Relaxed surfaces of TlTe13In6Cu3Si (P1)

Miller indices refer to the conventional cell with roughly a = 9.4 Å, b = 9.7 Å, c = 9.8 Å, alpha = 72.7°, beta = 71.8°, gamma = 73.5°. A slab's termination, or an adsorbate's site, needn't be the most stable one. Unless it was free, the lattice is the bulk crystal's, which may come from another functional.

A (110) slab (6 Cu, 12 In, 2 Si, 26 Te and 2 Tl atoms), relaxed in r2SCAN+rVV10 with the first 19 atoms held:
48
Lattice="9.7458 0 0 0.0337 11.4812 0 0 0 28.2796" pbc="T T F"
In 2.774 2.166 11.505
Te 3.658 4.819 11.458
Te 8.432 10.469 11.775
Cu 1.711 6.237 12.387
Te 7.747 2.848 12.541
Te 2.924 8.477 12.76
In 5.766 4.735 13.312
In 0.986 10.293 13.435
Te 6.628 7.308 13.942
Te 1.84 1.388 13.965
Cu 9.596 2.965 14.315
Te 0.59 5.386 14.504
Tl 6.56 10.984 15.365
Cu 8.61 6.942 15.531
Te 4.597 3.483 15.587
Te 9.539 9.361 15.854
Te 8.477 1.946 16.416
In 2.566 5.332 16.372
Te 3.625 8.021 16.555
Te 7.6 11.421 7.181
Tl 4.106 5.227 8.317
Te 1.759 9.527 8.26
Te 6.936 3.767 8.558
Cu 6.292 1.317 8.926
Cu 6.121 10.337 8.854
In 9.491 11.169 9.145
Te 5.699 7.908 9.329
Te 0.775 2.407 9.483
In 3.583 9.602 10.286
Si 8.592 3.899 10.379
Te 9.755 6.177 10.445
Te 4.947 0.495 10.924
In 7.631 7.784 11.352
Te 2.753 0.293 17.452
In 6.647 3.739 17.515
Si 1.709 9.44 17.521
Te 7.794 6.224 17.896
In 0.657 1.907 18.453
In 5.522 7.606 18.699
Te 6.371 10.286 18.681
Te 1.407 4.615 18.895
Cu 4.665 0.646 18.99
Te 1.041 8.535 19.741
In 8.849 10.487 19.826
Te 5.75 2.625 20.027
In 3.882 4.594 20.141
Te 9.477 1.345 21.005
Te 4.477 7.013 21.191

A (110) slab (6 Cu, 12 In, 2 Si, 26 Te and 2 Tl atoms), relaxed in r2SCAN+rVV10 with the first 17 atoms held:
48
Lattice="9.7458 0 0 0.0337 11.4812 0 0 0 28.441" pbc="T T F"
Te 8.432 10.469 11.586
Cu 1.711 6.237 12.198
Te 7.747 2.848 12.352
Te 2.924 8.477 12.571
In 5.766 4.735 13.124
In 0.986 10.293 13.246
Te 1.84 1.388 13.776
Te 6.628 7.308 13.753
Cu 9.596 2.965 14.126
Te 0.59 5.386 14.315
Tl 6.56 10.984 15.177
Cu 8.61 6.942 15.342
Te 4.597 3.483 15.398
Te 9.539 9.361 15.665
Te 8.477 1.946 16.227
In 2.566 5.332 16.183
Te 3.625 8.021 16.366
Te 7.094 10.57 7.606
Te 1.858 9.593 8.029
Tl 4.318 5.299 8.129
Te 6.965 3.473 8.242
Cu 6.286 1.096 8.834
Te 5.913 8.326 9.004
In 9.533 11.021 9.085
Te 0.712 2.3 9.208
Si 8.556 3.791 10.152
Te 9.723 6.082 10.177
In 3.612 9.728 10.169
Te 4.916 0.584 10.884
Te 3.67 4.851 11.24
In 7.723 7.764 11.231
In 2.693 2.195 11.287
Te 2.709 0.288 17.305
In 6.662 3.725 17.35
Si 1.699 9.446 17.362
Te 7.777 6.224 17.666
In 0.518 1.704 18.44
In 5.653 7.896 18.422
Te 6.72 10.424 18.403
Te 1.394 4.542 18.631
Cu 4.782 0.53 18.662
Te 0.638 8.625 19.436
Te 5.721 2.571 19.783
In 3.881 4.587 19.807
Cu 2.786 7.977 20.323
Te 9.411 1.501 20.959
Te 4.851 6.924 20.987
In 8.267 10.268 21.157

A (011) slab (6 Cu, 12 In, 2 Si, 26 Te and 2 Tl atoms), relaxed in r2SCAN+rVV10 with the first 19 atoms held:
48
Lattice="9.4657 0 0 -0.2128 11.5664 0 0 0 28.4991" pbc="T T F"
In 2.799 2.398 11.561
Te 3.712 5.094 11.744
Te 8.042 10.81 11.74
Cu 1.77 6.656 12.524
Te 7.322 3.18 12.858
Te 2.861 8.962 12.866
Si 5.604 4.962 13.445
In 0.803 10.689 13.478
Te 6.325 7.34 13.888
Te 1.807 1.731 14.028
Cu 9.313 3.34 14.471
Te 0.602 5.764 14.596
Cu 8.282 7.299 15.546
Te 4.603 3.929 15.594
Tl 6.117 11.519 15.664
Te 8.927 9.796 15.776
In 2.567 5.792 16.476
Te 8.366 2.31 16.641
Te 3.678 8.406 16.676
Te 7.396 0.201 7.254
Te 1.654 9.822 8.171
Te 6.472 3.996 8.269
Tl 3.687 5.487 8.51
Cu 6.061 1.596 8.876
Cu 5.713 10.723 8.989
In 9.188 11.491 9.173
Te 5.536 8.205 9.265
Te 0.977 2.589 9.424
In 3.367 9.832 10.287
In 8.251 4.203 10.356
Te 0.177 6.627 10.487
Te 4.962 0.722 10.99
In 7.428 8.062 11.35
Te 3 0.85 17.614
In 6.614 4.206 17.659
In 1.488 9.908 17.739
Te 7.684 6.713 17.986
In 0.859 2.265 18.668
In 5.486 8.195 18.869
Te 6.439 10.865 18.942
Te 1.465 5.05 19.015
Cu 4.915 1.107 19.177
Te 5.835 3.177 20.222
In 3.936 5.138 20.282
Te 0.664 9.121 20.264
Si 8.333 10.8 20.652
Te 9.279 1.559 21.141
Te 4.391 7.587 21.327

A (010) slab (6 Cu, 12 In, 2 Si, 26 Te and 2 Tl atoms), relaxed in r2SCAN+rVV10 with the first 25 atoms held:
48
Lattice="9.4657 0 0 -2.9258 9.2963 0 0 0 32.0892" pbc="T T F"
In 6.394 2.302 11.497
Te 6.688 7.1 11.727
Cu 2.643 3.968 12.096
Te 2.403 9.133 12.471
Te 2.051 1.696 13.123
In 4.63 7.698 13.46
Te 7.505 3.774 13.666
Te 3.288 5.345 14.193
In -0.127 1.941 14.827
In 5.356 3.978 15.529
Tl 0.478 6.505 15.471
Te 5.421 8.893 15.842
Te 4.396 1.414 16.247
Te 0.787 3.478 17.05
Cu 6.387 0.252 17.378
Te 6.735 5.424 17.491
Te 2.515 7.209 17.923
Si 2.678 2.065 18.006
Te -1.249 9.038 18.538
Cu -1.156 3.841 18.758
In 4.493 5.621 19.131
Te 7.142 1.665 19.351
In 0.727 7.573 20.043
Te 3.399 3.201 20.143
In 9.107 0.212 20.545
Te 1.899 4.366 7.644
Te 7.528 5.672 7.982
Te 3.506 6.779 8.261
Te 2.655 0.097 8.76
Cu 3.039 2.554 8.906
Si -0.2 4.492 9.18
Te 8.446 2.001 9.53
Cu 5.546 6.05 9.624
In 1.599 7.747 10.091
Te 4.506 3.858 10.423
In 0.897 0.397 10.928
Te 0.625 5.406 11.398
Te -0.152 5.015 20.807
Cu 5.437 1.983 21.217
Te 5.164 7.038 21.548
Te 1.809 8.942 22.225
In 7.241 5.397 22.638
Te 0.577 1.672 22.824
Tl 2.009 5.563 23.267
Te 5.762 3.242 23.448
In -0.674 8.897 23.444
In 7.334 0.758 24.239
Te -1.038 6.638 24.89

A (111) slab (6 Cu, 12 In, 2 Si, 26 Te and 2 Tl atoms), relaxed in r2SCAN+rVV10 with the first 20 atoms held:
48
Lattice="11.3663 0 0 -5.5948 10.0258 0 0 0 26.9294" pbc="T T F"
Te -0.428 2.616 11.475
Te -2.608 9.354 11.507
Te 7.118 0.917 11.641
Te 8.005 5.227 11.626
Te 4.286 8.066 11.583
Te 3.38 3.934 11.807
Tl 0.65 6.621 12.743
Cu 7.074 1.032 14.204
Cu 7.81 5.196 14.186
In -0.367 2.318 14.342
Cu 3.768 3.738 14.337
In -2.715 9.603 14.321
In 4.73 8.119 14.389
Te 6.22 3.331 14.86
Te -1.098 4.95 14.937
Te -0.018 9.051 14.868
Te 2.948 6.054 15.223
Te -4.148 7.435 15.311
Te 9.273 0.46 15.389
Te 2.185 2.014 15.404
In -1.28 4.724 6.403
Te 2.124 8.841 6.894
In -0.523 9.134 7.737
Te 0.338 0.135 7.825
In 2.755 6.309 7.815
Cu 9.219 0.577 7.909
Te 4.444 1.797 7.935
Te 5.462 5.735 7.904
Cu 6.926 7.792 7.969
Cu 1.952 2.083 8.051
Te 8.334 2.894 8.268
Te -2.082 7.027 8.308
Te 0.984 4.368 8.439
In -5.239 10.014 10.601
Si 8.471 2.875 10.744
In 5.372 5.573 10.714
In 4.506 1.624 10.755
In 6.243 3.337 17.692
In -1.065 4.935 17.812
Si 2.979 6.174 17.807
In -0.057 9.046 17.756
Tl -4.751 8.885 18.192
Te 4.429 1.419 18.551
Te 8.804 2.735 18.574
Te 1.554 4.307 18.618
Te 2.574 8.516 18.572
Te 5.3 5.824 18.715
Te -1.937 7.328 18.882
